Relaxed point defects in InO3Na3 (P21/c)

Each is one defect in a periodic cell, named by the atoms that it adds and removes. Nearby atoms may have rearranged, and its site needn't be the most stable one. Unless it was free, the lattice is the bulk crystal's, which may come from another functional.

One O vacancy (In12Na36O35, charge +2), loosely relaxed in r2SCAN:
83
Lattice="8.7682 0 5.5562 9.4674 0 -5.3136 0 12.6631 0" pbc="T T T"
O 9.145 9.727 -4.989
In 8.467 2.012 -4.481
Na 9.138 4.976 -4.076
Na 11.527 0.178 -3.969
Na 8.038 11.369 -3.729
In 8.851 8.281 -3.479
O 9.382 0.59 -3.336
Na 11.647 9.89 -3.156
O 8.057 3.33 -2.909
O 11.057 4.76 -2.79
O 10.592 7.991 -2.455
O 7.569 9.252 -2.185
Na 4.01 2.732 -1.993
Na 10.071 2.781 -1.858
O 13.628 9.215 -1.95
O 6.223 12.076 -1.92
O 12.22 12.087 -1.908
In 6.723 4.404 -1.776
In 12.77 4.439 -1.724
Na 7.535 1.358 -1.501
Na 13.59 1.419 -1.426
Na 3.973 12.381 -1.384
Na 3.978 5.985 -1.255
Na 9.819 6.071 -1.261
Na 10.049 12.444 -1.24
Na 15.937 6.046 -1.141
Na 6.339 7.657 -1.028
Na 12.355 7.518 -0.935
In 13.467 10.971 -0.892
In 7.204 10.741 -0.742
O 7.636 5.768 -0.562
Na 3.881 9.068 -0.577
O 13.752 5.708 -0.478
Na 9.706 8.886 -0.5
Na 15.87 9.017 -0.393
O 6.252 2.963 -0.313
O 12.278 2.981 -0.285
O 3.289 1.534 -0.103
O 9.316 1.617 0.022
O 15.487 1.676 0.058
O 2.813 10.937 0.192
O 8.968 10.964 0.261
O 14.903 10.983 0.447
O 5.908 9.684 0.508
Na 8.269 3.542 0.732
O 10.621 7.063 0.701
Na 14.356 3.581 0.78
O 4.456 6.927 0.756
In 5.027 1.867 0.918
Na 2.307 3.353 0.854
O 16.725 6.889 0.876
In 11.083 1.889 1.015
Na 5.816 4.989 1.218
Na 11.947 4.942 1.271
Na 2.277 6.634 1.328
Na 4.69 11.403 1.399
Na 8.128 0.249 1.49
Na 8.346 6.561 1.465
Na 14.476 6.573 1.537
Na 14.294 0.289 1.602
Na 10.543 11.435 1.876
In 5.412 8.245 1.967
O 12.085 0.476 2.094
O 5.92 0.52 2.177
Na 8.149 9.874 2.154
O 4.532 3.33 2.352
Na 14.314 9.893 2.397
O 10.749 3.309 2.534
In 11.216 7.731 2.522
O 7.655 4.67 2.663
O 13.769 4.668 2.729
O 7.144 7.966 2.969
O 13.202 7.969 2.997
O 10.214 9.425 3.125
Na 6.584 2.801 3.428
O 8.965 12.19 3.546
In 9.458 4.508 3.62
Na 10.22 1.425 4.036
O 10.498 6.285 4.024
Na 6.816 12.497 4.192
Na 8.816 7.775 4.458
In 9.821 10.755 4.729
O 9.081 3.24 5.263

One O vacancy (In12Na36O35), loosely relaxed in r2SCAN:
83
Lattice="8.7682 0 5.5562 9.4674 0 -5.3136 0 12.6631 0" pbc="T T T"
O 9.11 9.71 -5.083
In 8.406 1.937 -4.447
Na 9.225 5.017 -4.186
Na 11.553 0.187 -3.829
Na 8.024 11.386 -3.766
In 8.862 8.269 -3.579
O 9.361 0.59 -3.231
Na 5.752 9.918 -3.197
Na 11.756 9.874 -3.105
O 8.034 3.378 -2.971
O 11.034 4.689 -2.692
O 10.621 7.96 -2.585
O 7.726 9.242 -2.116
Na 3.913 2.795 -1.98
O 6.249 12.038 -1.977
Na 10.018 2.719 -1.906
O 13.748 9.131 -1.95
In 6.696 4.4 -1.782
O 12.288 11.84 -1.795
In 12.764 4.295 -1.687
Na 7.542 1.309 -1.499
Na 3.704 6.198 -1.411
Na 13.631 1.064 -1.324
Na 9.815 6.105 -1.293
Na 15.897 6.092 -1.165
Na 4.04 12.408 -1.239
Na 10.119 12.402 -1.184
Na 12.389 7.427 -1.124
Na 6.31 7.62 -1.093
O 1.544 5.778 -0.667
Na 9.702 8.97 -0.686
Na 3.81 9.127 -0.706
In 7.192 10.745 -0.714
Na 15.862 9.118 -0.562
O 7.659 5.72 -0.547
O 12.356 2.724 -0.37
O 6.261 2.899 -0.366
O 13.688 5.619 -0.432
In 13.025 10.468 -0.402
O 3.233 1.619 -0.031
O 9.311 1.616 0.064
O 15.424 1.63 0.115
O 2.794 10.998 0.252
O 8.938 10.994 0.308
O 14.873 11.03 0.367
O 5.803 9.785 0.473
O 4.52 6.969 0.64
Na 2.226 3.573 0.687
Na 8.251 3.579 0.728
O 10.657 7.188 0.667
Na 14.3 3.548 0.822
In 4.989 1.943 0.949
O 16.641 6.865 0.889
In 11.061 1.992 1.05
Na 5.842 5.075 1.157
Na 11.928 5.254 1.321
Na 2.347 6.535 1.316
Na 8.479 6.574 1.436
Na 8.067 0.261 1.521
Na 14.481 6.57 1.515
Na 14.162 0.232 1.583
In 11.707 8.67 1.702
Na 4.619 11.326 1.815
In 5.468 8.273 1.892
Na 10.559 11.579 1.888
O 5.888 0.595 2.199
Na 8.324 9.86 2.204
O 11.987 0.685 2.333
O 4.629 3.486 2.303
O 10.728 3.565 2.386
O 7.63 4.681 2.671
O 13.726 4.723 2.769
O 7.243 7.957 2.861
O 13.296 8.041 2.886
O 10.408 9.388 3.2
Na 6.549 2.774 3.474
O 8.9 12.112 3.533
In 9.369 4.419 3.694
Na 10.233 1.297 4.074
Na 6.677 12.379 4.213
Na 9.069 7.687 4.304
In 9.854 10.746 4.731
O 8.996 2.958 5.158

One O vacancy (In12Na36O35, charge +1, atomic moments summing to 0.6 μB), loosely relaxed in r2SCAN:
83
Lattice="8.7682 0 5.5562 9.4674 0 -5.3136 0 12.6631 0" pbc="T T T"
O 9.113 9.73 -5.011
In 8.48 2.004 -4.51
Na 9.157 4.974 -4.065
Na 11.562 0.174 -3.948
Na 7.998 11.387 -3.758
In 8.833 8.304 -3.489
O 9.4 0.594 -3.352
Na 11.689 9.909 -3.124
O 8.059 3.322 -2.927
O 11.067 4.768 -2.774
O 10.582 8.008 -2.469
O 7.547 9.266 -2.193
Na 3.99 2.71 -2.026
O 13.673 9.21 -1.962
Na 10.077 2.769 -1.887
O 12.335 12.045 -1.936
O 6.225 12.091 -1.942
In 6.728 4.398 -1.792
In 12.786 4.413 -1.723
Na 7.554 1.341 -1.518
Na 13.609 1.304 -1.414
Na 3.974 5.994 -1.267
Na 9.821 6.103 -1.269
Na 3.991 12.361 -1.334
Na 10.113 12.418 -1.263
Na 15.94 6.056 -1.138
Na 6.343 7.662 -1.025
Na 12.378 7.536 -0.927
In 7.181 10.755 -0.74
O 7.645 5.764 -0.581
Na 3.896 9.106 -0.567
In 13.086 10.713 -0.558
O 13.753 5.694 -0.477
Na 9.808 8.958 -0.484
Na 15.82 9.133 -0.49
O 12.304 2.95 -0.293
O 6.264 2.965 -0.329
O 3.283 1.552 -0.116
O 9.334 1.618 -0.007
O 15.497 1.7 0.043
O 2.804 10.943 0.202
O 8.949 10.984 0.258
O 14.885 11.057 0.378
O 5.899 9.718 0.534
Na 8.278 3.537 0.725
O 4.482 6.907 0.744
O 10.622 7.048 0.705
Na 14.375 3.588 0.765
In 5.03 1.852 0.889
Na 2.331 3.366 0.859
O 16.734 6.862 0.897
In 11.082 1.892 1.009
Na 5.825 4.978 1.207
Na 11.948 4.955 1.264
Na 2.293 6.657 1.353
Na 8.163 0.246 1.494
Na 8.359 6.556 1.455
Na 14.476 6.591 1.531
Na 14.251 0.282 1.564
Na 4.642 11.353 1.716
Na 10.604 11.397 1.855
In 5.411 8.249 1.971
O 5.985 0.575 2.144
Na 8.144 9.882 2.146
O 12.057 0.545 2.18
O 4.518 3.332 2.312
Na 14.306 9.905 2.34
O 10.725 3.339 2.498
In 11.228 7.767 2.503
O 7.646 4.655 2.659
O 13.769 4.666 2.72
O 7.168 7.942 2.938
O 13.208 7.97 3.018
O 10.201 9.429 3.139
Na 6.574 2.749 3.376
In 9.451 4.52 3.619
O 8.933 12.195 3.566
Na 10.23 1.417 4.025
O 10.492 6.295 4.01
Na 6.708 12.43 4.188
Na 8.803 7.791 4.46
In 9.811 10.768 4.739
O 9.108 3.254 5.269
